Relaxed point defects in SbP2AsIn4 (I-4)

Each is one defect in a periodic cell, named by the atoms that it adds and removes. Nearby atoms may have rearranged, and its site needn't be the most stable one. Unless it was free, the lattice is the bulk crystal's, which may come from another functional.

Sb in place of one In atom (As6In23P12Sb7, charge -3, atomic moments summing to 0.5 μB), loosely relaxed in r2SCAN+rVV10:
48
Lattice="3.0482 -9.1446 -6.0713 3.0482 9.1446 -6.0713 9.1446 -3.0482 6.0713" pbc="T T T"
As 5.975 -2.988 -9.211
P 9.069 -0.148 -8.993
In 4.471 -4.733 -7.865
In 4.711 1.429 -7.721
In 7.535 -1.586 -7.548
P 6.555 -5.462 -6.742
P 6.093 -0.026 -6.086
P 6.037 6.088 -6.06
Sb 3.068 -3.141 -6.016
P 12.187 -0.057 -5.986
Sb 9.006 -3.259 -5.853
Sb 3.24 -8.846 -5.825
Sb 5.756 -7.068 -4.723
In 13.609 -4.49 -4.654
In 7.585 1.449 -4.619
In 10.752 -1.554 -4.5
In 4.72 -1.483 -4.521
In 4.641 4.645 -4.481
In 7.336 -4.832 -4.074
As 3.184 -6.224 -3.243
P 6.175 3.015 -3.187
As 2.961 -0.092 -3.079
P 12.201 -3.066 -3.008
As 9.133 -0.014 -3.032
P 12.163 3.074 -2.997
As 9.111 6.039 -2.986
P 6.035 -2.953 -2.896
As 9.282 -6.172 -2.844
In 4.44 1.683 -1.811
In 7.704 -7.926 -1.58
In 4.352 -4.463 -1.627
In 10.584 1.645 -1.561
In 10.606 -10.64 -1.469
In 10.688 -4.448 -1.457
In 7.613 -1.544 -1.455
In 7.573 4.407 -1.534
In 1.443 -1.567 -1.416
Sb 6.13 -6.089 -0.146
P 9.096 -3.056 -0.004
Sb 12.185 -0.043 -0.012
Sb 5.909 0.094 0.019
P 9.132 3.059 -0.017
In 7.682 1.632 1.52
In 7.699 -4.545 1.566
In 10.494 -1.612 1.562
In 10.517 -7.74 1.688
In 4.38 -1.633 1.657
P 8.965 -0.079 2.931

Sb in place of one In atom (As6In23P12Sb7, charge -5, atomic moments summing to 0.5 μB), loosely relaxed in r2SCAN+rVV10:
48
Lattice="3.0482 -9.1446 -6.0713 3.0482 9.1446 -6.0713 9.1446 -3.0482 6.0713" pbc="T T T"
As 6.072 -2.871 -9.284
As 5.833 3.295 -9.04
P 9.574 -0.419 -8.73
In 4.611 -4.64 -7.964
In 4.557 1.422 -7.71
In 7.662 -1.667 -7.521
P 6.039 -6.141 -6.49
P 6.108 -0.046 -6.205
P 12.389 -0.213 -5.875
Sb 8.929 -3.452 -5.775
Sb 4.336 -7.943 -5.736
In 13.993 -4.098 -5.033
In 7.521 1.45 -4.668
In 4.677 -1.505 -4.639
In 4.647 4.7 -4.551
In 10.711 -1.61 -4.549
In 6.917 -5.343 -4.142
As 2.964 -0.127 -3.155
P 6.151 3.078 -3.223
Sb 5.086 -7.451 -3.074
P 5.972 -3.125 -3.07
P 12.228 -3.117 -3.132
As 9.079 -0.052 -3.106
As 9.223 -6.207 -3.037
P 12.036 3.194 -3.039
In 4.504 1.625 -1.911
In 10.513 1.687 -1.655
In 10.627 -4.419 -1.614
In 7.586 -1.706 -1.623
In 7.627 4.505 -1.597
In 4.263 -4.288 -1.495
In 8.089 -7.971 -1.424
In 10.961 -10.978 -1.269
In 1.143 -1.23 -1.346
Sb 6.103 -6.163 -0.261
Sb 12.151 -6.208 -0.093
Sb 6.038 0.078 -0.112
P 9.216 3.184 -0.072
P 9.049 -3.097 -0.048
P 2.843 -2.854 -0.019
Sb 12.093 0.008 -0.029
In 7.858 1.633 1.43
In 7.542 -4.565 1.505
In 4.474 -1.646 1.467
In 10.446 -1.607 1.539
In 10.339 -7.526 1.636
As 6.092 -3.024 3.004
P 9.009 -0.054 2.98

Sb in place of one As atom (As5In24P12Sb7, charge -2), relaxed in r2SCAN+rVV10:
48
Lattice="3.0482 -9.1446 -6.0713 3.0482 9.1446 -6.0713 9.1446 -3.0482 6.0713" pbc="T T T"
As 6.036 -2.99 -9.142
Sb 5.99 3.1 -9.07
P 9.13 -0.107 -9.002
In 4.573 -4.767 -7.848
In 7.559 -1.525 -7.529
In 4.528 1.308 -7.539
P 6.123 -6.05 -6.392
Sb 3.092 -3.108 -6.109
P 6.102 -0.021 -6.04
P 12.123 -0.029 -6.017
P 6.057 6.19 -5.994
Sb 3.228 -8.894 -5.889
Sb 8.946 -3.249 -5.817
In 13.639 -4.487 -4.566
In 7.542 1.505 -4.56
In 4.709 -1.502 -4.515
In 10.703 -1.512 -4.5
In 4.674 4.683 -4.477
In 5.19 -7.204 -4.244
In 7.158 -5.01 -4.179
As 3.009 -0.071 -3.102
P 6.145 3.08 -3.111
As 9.251 -6.187 -2.987
P 12.132 -3.064 -3.023
P 6.075 -2.971 -2.974
As 9.131 0.036 -3.024
As 9.105 6.119 -2.951
In 4.477 1.67 -1.784
In 7.709 -7.818 -1.59
In 10.606 1.692 -1.578
In 10.608 -10.553 -1.468
In 10.606 -4.481 -1.528
In 4.478 -4.287 -1.479
In 7.653 -1.588 -1.518
In 1.514 -1.548 -1.465
In 7.58 4.492 -1.489
Sb 6.135 -6.058 -0.071
P 9.113 -3.049 -0.009
Sb 6.02 0.095 -0.029
P 9.185 3.127 -0.023
Sb 12.136 0.014 0.058
In 10.391 -7.56 1.516
In 7.779 1.635 1.492
In 7.685 -4.455 1.601
In 10.484 -1.612 1.6
In 4.461 -1.545 1.63
P 8.998 -0.051 2.958
P 9.11 -5.991 3.069

Sb in place of one P atom (As6In24P11Sb7, charge -2), loosely relaxed in r2SCAN+rVV10:
48
Lattice="3.0482 -9.1446 -6.0713 3.0482 9.1446 -6.0713 9.1446 -3.0482 6.0713" pbc="T T T"
As 6.168 -3.102 -9.202
In 7.775 -1.383 -7.819
In 4.587 1.53 -7.782
In 4.619 -4.618 -7.632
Sb 5.284 -0.926 -6.834
P 6.079 -6.041 -6.072
Sb 9.134 -3.06 -6.125
Sb 15.191 -3.054 -6.05
P 12.137 -0.025 -6.125
Sb 3.075 3.042 -6.059
Sb 8.967 2.839 -5.899
In 10.718 -1.45 -4.552
In 7.008 0.946 -4.607
In 4.7 -7.547 -4.546
In 7.462 -4.582 -4.509
In 4.777 4.591 -4.518
In 13.562 -4.652 -4.436
In 4.666 -1.459 -4.221
P 6.232 -9.067 -3.154
As 3.094 -6.019 -3.086
P 12.112 -2.993 -3.137
As 9.177 0.052 -3.078
P 6.173 3.046 -3.081
As 9.146 -6.027 -3.035
P 12.158 3.036 -2.999
P 6.162 -3.06 -2.909
As 3.002 0.062 -2.879
In 10.612 -10.513 -1.594
In 10.659 -4.405 -1.557
In 7.844 -1.617 -1.568
In 4.558 1.797 -1.56
In 7.693 4.43 -1.576
In 7.67 -7.634 -1.534
In 4.6 -4.5 -1.479
In 1.551 -1.68 -1.516
In 10.585 1.63 -1.519
Sb 6.147 0.027 -0.074
P 3.084 -3.055 -0.014
P 9.161 -3.081 0.038
P 9.137 3.056 0.03
Sb 12.094 -6.141 0.1
In 7.696 -4.591 1.521
In 4.522 -1.583 1.497
In 10.418 -7.735 1.568
In 10.556 -1.609 1.581
In 7.726 1.6 1.587
As 6.12 -3.051 3.016
P 9.165 0.022 3.026

Sb in place of one P atom (As6In24P11Sb7, charge -4), loosely relaxed in r2SCAN+rVV10:
48
Lattice="3.0482 -9.1446 -6.0713 3.0482 9.1446 -6.0713 9.1446 -3.0482 6.0713" pbc="T T T"
As 6.263 -3.369 -9.362
In 7.734 -1.535 -8.047
In 4.393 1.563 -7.955
In 4.653 -4.621 -7.633
Sb 5.241 -0.909 -7.269
Sb 9.059 -3.043 -6.171
P 6.09 -6.064 -6.064
P 12.135 0.01 -6.084
Sb 15.164 -3.094 -5.962
Sb 3.034 -2.992 -5.955
Sb 3.084 3.008 -6.045
Sb 8.983 2.832 -5.825
In 6.992 0.896 -4.738
In 10.511 -1.294 -4.605
In 4.693 -7.542 -4.53
In 7.467 -4.61 -4.487
In 4.977 4.383 -4.535
In 4.912 -1.208 -4.389
In 13.617 -4.524 -4.082
P 6.245 -9.085 -3.165
P 11.799 -2.879 -3.203
As 3.086 -5.999 -3.075
As 9.134 -6.053 -3.021
P 6.145 -3.066 -2.974
As 9.074 0.176 -3.033
P 6.311 2.887 -3.021
P 12.17 3.029 -2.951
As 9.156 6.068 -2.988
As 2.989 0.003 -2.921
In 7.825 -1.654 -1.61
In 4.521 1.729 -1.582
In 10.602 -10.54 -1.524
In 7.646 -7.642 -1.515
In 4.66 -4.512 -1.478
In 10.59 -4.388 -1.528
In 1.557 -1.67 -1.461
In 7.723 4.386 -1.478
In 10.577 1.676 -1.431
Sb 6.185 0.03 -0.057
P 3.131 -3.081 0.008
P 9.129 -3.049 0.08
P 9.237 3.156 0.18
In 4.575 -1.588 1.508
In 10.471 -7.658 1.551
In 7.713 -4.582 1.573
In 7.764 1.634 1.601
In 10.528 -1.595 1.657
P 9.12 0.026 3.083

Sb in place of one P atom (As6In24P11Sb7, charge -3, atomic moments summing to 0.6 μB), relaxed in r2SCAN+rVV10:
48
Lattice="3.0482 -9.1446 -6.0713 3.0482 9.1446 -6.0713 9.1446 -3.0482 6.0713" pbc="T T T"
As 6.253 -3.362 -9.335
In 7.786 -1.586 -8.064
In 4.42 1.61 -7.983
In 4.639 -4.607 -7.608
Sb 5.372 -0.79 -7.201
Sb 9.071 -3.039 -6.133
P 6.074 -6.056 -6.047
Sb 15.153 -3.109 -5.994
Sb 3.062 2.953 -6.036
Sb 3.092 -2.909 -5.946
Sb 8.887 2.781 -5.929
In 4.668 -7.56 -4.56
In 10.56 -1.3 -4.611
In 4.928 4.394 -4.586
In 7.478 -4.622 -4.475
In 5.033 -1.117 -4.37
In 7.079 0.995 -4.383
In 13.643 -4.538 -4.073
P 6.232 -9.114 -3.226
As 3.048 -5.975 -3.178
P 11.855 -2.886 -3.195
As 9.135 -6.06 -2.999
P 6.145 -3.057 -2.985
P 12.152 2.999 -2.991
As 9.128 6.06 -3.023
As 3.02 0.002 -2.947
As 9.17 0.094 -2.928
P 6.22 3.001 -2.934
In 10.592 -10.56 -1.56
In 7.614 -7.69 -1.569
In 4.581 -4.508 -1.555
In 7.81 -1.7 -1.563
In 10.607 -4.375 -1.524
In 1.54 -1.673 -1.527
In 4.481 1.728 -1.543
In 10.619 1.69 -1.384
In 7.746 4.421 -1.432
P 9.077 -9.142 -0.064
Sb 6.192 0.039 -0.067
P 3.093 -3.087 -0.038
P 9.084 -3.124 0.111
P 9.244 3.153 0.197
In 10.461 -7.611 1.436
In 4.563 -1.605 1.449
In 7.621 -4.667 1.567
In 7.766 1.627 1.613
In 10.489 -1.641 1.66
P 9.133 0.022 3.09

As in place of one In atom (As7In23P12Sb6, charge -2), loosely relaxed in r2SCAN+rVV10:
48
Lattice="3.0482 -9.1446 -6.0713 3.0482 9.1446 -6.0713 9.1446 -3.0482 6.0713" pbc="T T T"
As 6.013 -3.092 -9.099
In 7.553 -1.398 -7.724
In 4.615 1.466 -7.724
In 4.56 -4.841 -7.643
P 6.184 -6.17 -6.155
P 6.08 0.026 -6.159
P 6.034 6.101 -6.092
Sb 9.045 -3.074 -6.03
Sb 3.308 -8.791 -5.706
In 13.679 -4.536 -4.622
In 4.727 -1.483 -4.589
In 10.791 -1.467 -4.553
In 7.504 1.468 -4.584
In 4.658 4.651 -4.503
In 7.399 -4.791 -4.393
As 5.403 -7.143 -4.042
As 2.987 -6.122 -3.237
P 6.251 -9.22 -3.071
P 12.19 -3.048 -3.079
As 3.023 -0.095 -3.08
As 9.128 -0.004 -3.079
P 6.093 3.031 -3.097
As 9.231 -6.123 -3.026
P 6.051 -3.059 -3.046
P 12.082 3.182 -2.966
As 9.132 6.071 -3.008
In 4.335 -4.465 -1.677
In 4.518 1.575 -1.688
In 7.746 -7.789 -1.59
In 10.682 -4.465 -1.575
In 7.685 -1.687 -1.603
In 10.542 1.676 -1.579
In 7.615 4.445 -1.557
In 10.644 -10.659 -1.421
In 1.427 -1.499 -1.397
Sb 6.063 -6.075 -0.124
P 9.173 -9.114 0.043
Sb 12.173 -6.177 0.025
P 9.147 -3.092 -0.044
Sb 6.12 -0.008 -0.038
Sb 12.145 0.001 -0.014
P 9.136 3.084 0.001
In 7.674 -4.503 1.526
In 4.491 -1.666 1.506
In 10.527 -1.638 1.555
In 7.793 1.569 1.561
In 10.403 -7.593 1.702
P 9.072 -0.111 3.013

As in place of one In atom (As7In23P12Sb6, charge -4), relaxed in r2SCAN+rVV10:
48
Lattice="3.0482 -9.1446 -6.0713 3.0482 9.1446 -6.0713 9.1446 -3.0482 6.0713" pbc="T T T"
As 6.038 -3.025 -9.123
P 9.48 -0.294 -8.966
In 7.607 -1.482 -7.657
In 4.622 1.498 -7.707
In 4.95 -5.112 -7.636
Sb 3.171 -3.207 -6.211
P 6.099 0.012 -6.168
Sb 9.039 -3.211 -5.975
P 12.306 -0.02 -5.959
Sb 3.377 -8.746 -5.685
P 5.741 -6.638 -5.423
In 13.716 -4.485 -4.647
In 4.668 -1.472 -4.604
In 7.505 1.523 -4.629
In 10.781 -1.487 -4.543
In 4.704 4.712 -4.497
In 7.289 -4.886 -4.439
As 5.044 -7.576 -3.303
As 2.866 -5.996 -3.206
P 6.061 -3.035 -3.075
P 12.199 -3.048 -3.067
As 3.016 -0.04 -3.076
As 9.127 0.024 -3.105
P 6.086 3.032 -3.113
As 9.211 -6.126 -3.045
In 4.345 -4.431 -1.71
In 7.914 -7.887 -1.567
In 10.687 -4.487 -1.573
In 7.643 -1.621 -1.607
In 10.589 1.683 -1.597
In 4.129 1.964 -1.609
In 7.651 4.459 -1.647
In 10.707 -10.691 -1.451
In 1.421 -1.458 -1.433
Sb 6.091 -6.143 -0.288
Sb 6.024 0.178 -0.208
P 9.108 -3.089 -0.074
P 2.997 -3.013 -0.072
Sb 12.139 0.007 0.04
P 9.162 3.115 -0.033
In 4.544 -1.608 1.373
In 7.59 -4.553 1.461
In 7.778 1.567 1.509
In 10.447 -7.445 1.615
In 10.447 -1.641 1.574
As 6.092 -3.034 2.966
P 9.092 -0.03 3.039
P 9.02 -5.918 3.058

As in place of one In atom (As7In23P12Sb6, charge -6), loosely relaxed in r2SCAN+rVV10:
48
Lattice="3.0482 -9.1446 -6.0713 3.0482 9.1446 -6.0713 9.1446 -3.0482 6.0713" pbc="T T T"
As 5.92 -3.079 -9.101
As 8.124 0.817 -9.086
P 9.943 -0.683 -8.798
In 7.17 -1.204 -7.683
In 4.537 1.583 -7.656
In 4.785 -5.032 -7.623
Sb 8.945 -2.954 -6.183
P 5.803 0.083 -5.926
Sb 3.538 -8.811 -5.492
P 5.77 -6.33 -5.528
In 7.339 -4.649 -4.559
In 13.692 -4.454 -4.625
In 10.759 -1.435 -4.62
In 7.495 1.527 -4.631
In 4.69 4.738 -4.458
In 4.502 -1.464 -4.4
As 3.072 -6.211 -3.203
As 9.254 -5.967 -3.158
P 12.173 -2.973 -3.092
As 9.126 0.022 -3.127
P 6.11 3.076 -3.121
P 6.042 -3.012 -3.015
As 2.883 -0.01 -2.923
In 8.235 -7.96 -1.788
In 4.438 -4.558 -1.673
In 3.979 2.181 -1.728
In 7.625 4.6 -1.731
In 10.667 -4.38 -1.575
In 7.638 -1.573 -1.594
In 10.54 1.721 -1.622
In 10.787 -10.864 -1.367
In 1.394 -1.549 -1.354
Sb 6.16 -6.428 -0.462
Sb 6.014 0.311 -0.34
Sb 12.226 -6.177 -0.087
P 3.065 -3.094 -0.085
P 9.128 3.224 -0.098
P 9.086 -3.044 -0.049
P 9.354 -9.179 0.117
Sb 12.054 0.079 0.09
In 4.729 -1.625 1.237
In 7.62 -4.744 1.329
In 7.777 1.63 1.447
In 10.575 -7.618 1.711
In 10.399 -1.595 1.661
As 6.247 -3.126 2.848
P 9.09 -6.015 3.036
P 8.967 -0.001 3.065

As in place of one In atom (As7In23P12Sb6, charge -1, atomic moments summing to 0.5 μB), relaxed in r2SCAN+rVV10:
48
Lattice="3.0482 -9.1446 -6.0713 3.0482 9.1446 -6.0713 9.1446 -3.0482 6.0713" pbc="T T T"
As 6.063 -3.073 -9.115
In 4.604 -4.761 -7.661
In 7.556 -1.4 -7.693
In 4.602 1.415 -7.675
P 6.123 -6.13 -6.113
Sb 9.128 -3.047 -6.079
P 6.087 0.004 -6.125
P 6.082 6.081 -6.076
Sb 3.276 -8.913 -5.812
In 13.658 -4.566 -4.57
In 4.704 -1.475 -4.559
In 7.497 1.458 -4.554
In 7.467 -4.668 -4.511
In 10.801 -1.455 -4.521
In 4.695 4.632 -4.501
As 5.101 -7.225 -4.165
P 6.167 -9.23 -3.093
As 2.937 -6.057 -3.112
As 9.145 -6.125 -3.057
P 6.069 -3.062 -3.064
P 12.181 -3.061 -3.065
As 3.031 -0.054 -3.064
As 9.135 -0.001 -3.057
P 6.106 3.029 -3.062
P 12.138 3.13 -2.986
As 9.19 6.069 -2.994
In 7.687 -7.811 -1.61
In 4.417 -4.456 -1.636
In 10.61 -4.463 -1.598
In 7.674 -1.676 -1.596
In 4.501 1.612 -1.63
In 10.577 1.665 -1.57
In 7.675 4.426 -1.567
In 10.67 -10.598 -1.453
In 1.52 -1.572 -1.451
Sb 6.079 -6.1 -0.086
P 9.148 -9.133 0.006
Sb 12.168 -6.134 -0.012
P 9.136 -3.074 -0.034
Sb 6.096 -0.018 -0.021
Sb 12.163 -0.006 0.004
P 9.156 3.067 0.011
In 7.715 -4.518 1.536
In 10.425 -7.612 1.606
In 4.492 -1.678 1.56
In 10.515 -1.619 1.564
In 7.761 1.577 1.554
P 9.105 -0.048 3.026

As in place of one In atom (As7In23P12Sb6, charge -3, atomic moments summing to 0.5 μB), loosely relaxed in r2SCAN+rVV10:
48
Lattice="3.0482 -9.1446 -6.0713 3.0482 9.1446 -6.0713 9.1446 -3.0482 6.0713" pbc="T T T"
As 6.037 -3.04 -9.123
P 9.378 -0.294 -9.025
In 4.949 -5.1 -7.66
In 4.607 1.482 -7.689
In 7.576 -1.496 -7.634
Sb 3.172 -3.195 -6.23
P 6.095 0.01 -6.157
Sb 9.048 -3.2 -5.987
P 12.229 -0.009 -6.004
Sb 3.336 -8.816 -5.746
P 5.773 -6.584 -5.491
In 13.687 -4.511 -4.623
In 4.666 -1.482 -4.603
In 7.501 1.488 -4.6
In 10.766 -1.496 -4.53
In 4.711 4.702 -4.49
In 7.312 -4.849 -4.448
As 5.036 -7.496 -3.349
As 2.852 -5.994 -3.181
P 6.059 -3.038 -3.072
P 12.19 -3.049 -3.066
As 3.03 -0.037 -3.076
As 9.139 0.02 -3.088
P 6.108 3.038 -3.104
As 9.191 -6.136 -3.047
In 4.35 -4.426 -1.695
In 7.808 -7.857 -1.593
In 10.67 -4.491 -1.582
In 7.645 -1.626 -1.607
In 10.605 1.673 -1.588
In 4.158 1.969 -1.633
In 7.656 4.442 -1.61
In 10.696 -10.598 -1.454
In 1.486 -1.495 -1.447
Sb 6.077 -6.115 -0.2
Sb 6.032 0.168 -0.2
P 9.113 -3.086 -0.076
P 3.03 -3.021 -0.038
Sb 12.154 0.009 0.039
P 9.169 3.096 -0.022
In 4.602 -1.614 1.406
In 7.646 -4.528 1.492
In 7.769 1.563 1.511
In 10.444 -7.466 1.554
In 10.47 -1.648 1.56
As 6.124 -3.038 3.036
P 9.106 -0.036 3.019
P 9.064 -5.951 3.058

As in place of one P atom (As7In24P11Sb6, charge -2), loosely relaxed in r2SCAN+rVV10:
48
Lattice="3.0482 -9.1446 -6.0713 3.0482 9.1446 -6.0713 9.1446 -3.0482 6.0713" pbc="T T T"
As 6.123 -3.026 -9.094
As 6.071 3.061 -9.084
In 4.686 -4.691 -7.624
In 7.645 -1.465 -7.605
In 4.624 1.383 -7.602
Sb 9.32 -3.251 -6.297
Sb 3.057 -3.044 -6.053
P 6.141 -0.067 -6.142
P 6.094 -6.073 -5.999
Sb 15.204 -3.033 -6.012
In 7.573 -4.546 -4.551
In 10.765 -1.544 -4.605
In 4.657 4.751 -4.597
In 4.698 -7.548 -4.461
In 13.542 -4.666 -4.454
In 4.704 -1.402 -4.491
In 7.499 1.443 -4.522
As 5.178 2.341 -3.808
P 6.112 -3.026 -3.052
As 9.126 -0.041 -3.118
P 6.122 -9.125 -3.016
As 9.163 -6.074 -3.028
P 12.172 -3.033 -3.022
As 2.955 -0.096 -2.964
P 12.104 3.049 -3.042
As 9.118 6.089 -2.902
In 7.543 3.868 -2.09
In 10.622 -10.497 -1.578
In 7.696 -7.715 -1.55
In 4.516 -4.425 -1.574
In 7.68 -1.623 -1.571
In 10.471 1.668 -1.605
In 10.6 -4.424 -1.538
In 1.479 -1.706 -1.527
In 4.424 1.583 -1.45
Sb 12.119 0.067 -0.095
P 9.145 -9.128 0.009
Sb 6.109 -6.051 0.03
P 3.103 -2.976 -0.005
P 9.151 -3.003 0.007
P 9.115 3.11 -0.004
Sb 6.16 0.036 0.067
In 10.502 -7.658 1.593
In 7.726 -4.386 1.613
In 4.529 -1.574 1.633
In 10.601 -1.567 1.575
In 7.864 1.647 1.608
P 9.207 0.017 3.053

As in place of one P atom (As7In24P11Sb6, charge -4), loosely relaxed in r2SCAN+rVV10:
48
Lattice="3.0482 -9.1446 -6.0713 3.0482 9.1446 -6.0713 9.1446 -3.0482 6.0713" pbc="T T T"
As 6.272 -3.345 -9.304
In 7.589 -1.439 -7.904
In 4.466 1.45 -7.881
In 4.649 -4.634 -7.629
As 5.167 -0.94 -7.339
Sb 9.047 -3.028 -6.176
P 6.101 -6.077 -6.07
P 12.141 0.019 -6.069
Sb 3.102 2.985 -6.053
Sb 15.178 -3.099 -5.955
Sb 3.071 -2.968 -5.971
Sb 9.019 2.902 -5.867
In 7.092 0.943 -4.771
In 10.535 -1.321 -4.589
In 4.989 -1.116 -4.571
In 4.698 -7.533 -4.525
In 7.472 -4.609 -4.487
In 4.951 4.396 -4.526
In 13.641 -4.531 -4.055
P 11.824 -2.897 -3.172
P 6.176 -9.099 -3.101
As 9.131 -6.067 -3.027
As 3.073 -6.03 -3.045
P 6.112 -3.025 -3.042
As 3.029 -0.032 -2.991
As 9.077 0.149 -3.022
P 6.3 2.867 -3.036
P 12.182 3.032 -2.956
As 9.142 6.07 -2.971
In 7.776 -1.664 -1.611
In 4.511 1.691 -1.598
In 10.599 -10.547 -1.504
In 7.646 -7.654 -1.519
In 4.652 -4.47 -1.515
In 10.581 -4.403 -1.525
In 1.575 -1.651 -1.484
In 7.709 4.363 -1.485
In 10.59 1.664 -1.441
P 3.118 -3.079 0.01
Sb 6.149 0.011 -0.022
P 9.122 -3.042 0.069
P 9.249 3.149 0.177
In 10.508 -7.651 1.551
In 7.724 -4.555 1.594
In 4.517 -1.591 1.556
In 7.769 1.625 1.593
In 10.532 -1.595 1.657
P 9.115 0.016 3.089

As in place of one P atom (As7In24P11Sb6, charge -3, atomic moments summing to 0.6 μB), relaxed in r2SCAN+rVV10:
48
Lattice="3.0482 -9.1446 -6.0713 3.0482 9.1446 -6.0713 9.1446 -3.0482 6.0713" pbc="T T T"
As 6.238 -3.329 -9.286
In 7.639 -1.487 -7.943
In 4.523 1.461 -7.878
In 4.617 -4.621 -7.605
As 5.283 -0.877 -7.234
P 6.079 -6.061 -6.056
Sb 9.059 -2.997 -6.125
Sb 3.087 2.932 -6.054
Sb 15.175 -3.106 -6
Sb 8.915 2.836 -5.953
Sb 3.113 -2.916 -5.937
In 10.61 -1.328 -4.576
In 4.891 4.424 -4.577
In 4.678 -7.547 -4.549
In 7.479 -4.612 -4.481
In 5.11 -1.034 -4.54
In 7.14 1.052 -4.408
In 13.64 -4.568 -4.113
P 6.173 -9.123 -3.16
P 11.901 -2.924 -3.156
As 3.042 -6.025 -3.116
As 9.128 -6.071 -3.011
P 6.117 -3.011 -3.048
As 3.062 -0.017 -3.02
P 12.168 3.007 -2.992
As 9.125 6.068 -3.016
As 9.174 0.082 -2.928
P 6.208 3.008 -2.943
In 7.619 -7.696 -1.561
In 4.584 -4.466 -1.583
In 7.772 -1.701 -1.572
In 1.572 -1.65 -1.552
In 4.47 1.709 -1.567
In 10.59 -10.556 -1.547
In 10.607 -4.415 -1.517
In 10.634 1.678 -1.403
In 7.721 4.438 -1.439
Sb 6.151 0.022 -0.053
P 9.091 -9.13 -0.04
P 3.085 -3.08 -0.035
P 9.085 -3.117 0.088
P 9.23 3.135 0.17
In 10.501 -7.63 1.478
In 4.513 -1.601 1.496
In 7.641 -4.643 1.575
In 10.496 -1.639 1.647
In 7.754 1.612 1.597
P 9.126 0.012 3.08

P in place of one In atom (As6In23P13Sb6, charge -2), loosely relaxed in r2SCAN+rVV10:
48
Lattice="3.0482 -9.1446 -6.0713 3.0482 9.1446 -6.0713 9.1446 -3.0482 6.0713" pbc="T T T"
As 5.949 -3.137 -9.074
In 7.393 -1.306 -7.797
In 4.612 1.56 -7.788
In 4.523 -4.872 -7.521
Sb 9.062 -2.958 -6.198
P 5.983 0.052 -6.144
P 6.055 6.058 -6.127
P 6.143 -6.265 -5.969
Sb 3.284 -8.89 -5.761
In 13.641 -4.563 -4.602
In 10.771 -1.461 -4.562
In 7.458 1.447 -4.579
In 7.545 -4.631 -4.517
In 4.695 -1.482 -4.547
In 4.635 4.665 -4.512
P 5.949 -7.064 -3.916
As 3.188 -6.284 -3.348
P 6.09 -9.112 -3.195
P 6.08 -3.074 -3.055
P 12.185 -3.025 -3.082
As 9.108 -0.004 -3.073
P 6.058 3.035 -3.086
As 9.239 -6.041 -3.016
As 3.015 -0.068 -3.026
P 12.113 3.106 -3.007
As 9.136 6.076 -3.038
In 4.357 -4.539 -1.726
In 7.717 -7.752 -1.633
In 7.682 -1.695 -1.588
In 4.512 1.597 -1.607
In 10.535 1.684 -1.574
In 7.625 4.44 -1.596
In 10.714 -4.437 -1.548
In 10.633 -10.678 -1.429
In 1.427 -1.567 -1.43
Sb 6.051 -6.092 -0.097
P 9.134 -9.133 -0.023
P 9.157 -3.077 -0.02
Sb 6.124 -0.014 -0.003
Sb 12.121 0.003 -0.004
P 9.098 3.081 -0.003
Sb 12.119 -6.181 0.095
In 7.704 -4.53 1.521
In 4.448 -1.648 1.508
In 10.51 -1.616 1.597
In 7.769 1.596 1.598
In 10.442 -7.774 1.762
P 9.047 -0.083 3.056

P in place of one In atom (As6In23P13Sb6, charge -4), relaxed in r2SCAN+rVV10:
48
Lattice="3.0482 -9.1446 -6.0713 3.0482 9.1446 -6.0713 9.1446 -3.0482 6.0713" pbc="T T T"
As 6.045 -2.888 -9.249
P 9.337 -0.127 -8.746
In 4.766 1.567 -7.922
In 4.555 -4.531 -7.812
In 7.518 -1.48 -7.522
P 5.743 -6.129 -6.352
P 6.006 0.047 -6.125
Sb 8.933 -3.271 -5.886
P 12.329 -0.023 -5.915
Sb 3.331 -8.745 -5.818
In 13.639 -4.401 -4.738
In 4.64 -1.508 -4.603
In 10.728 -1.515 -4.595
In 7.469 1.478 -4.576
In 4.652 4.699 -4.55
In 7.082 -5.145 -4.369
P 5.833 -7.604 -4.008
As 3.676 -6.555 -3.413
P 6.026 -3.094 -3.087
P 12.186 -3.013 -3.072
As 2.999 -0.036 -3.104
As 9.103 0.005 -3.069
P 6.066 3.078 -3.105
As 9.201 -6.087 -2.997
In 4.354 -4.543 -1.72
In 4.341 1.772 -1.671
In 7.569 -1.647 -1.61
In 10.575 1.721 -1.608
In 7.594 4.512 -1.563
In 10.675 -10.586 -1.485
In 10.664 -4.425 -1.539
In 7.89 -7.746 -1.382
In 1.447 -1.507 -1.443
P 3.031 -3.029 -0.05
P 9.097 -3.012 -0.054
Sb 12.206 -0.004 -0.096
Sb 5.947 0.076 -0.069
Sb 6.102 -6.044 -0.047
P 9.113 3.107 -0.036
Sb 12.041 -6.221 0.079
In 10.513 -1.556 1.526
In 7.698 1.612 1.506
In 7.733 -4.478 1.578
In 4.406 -1.582 1.617
In 10.653 -7.937 2.044
P 9.06 0.026 2.945
P 9.115 -5.998 3.049
As 6.098 -3.029 3.048
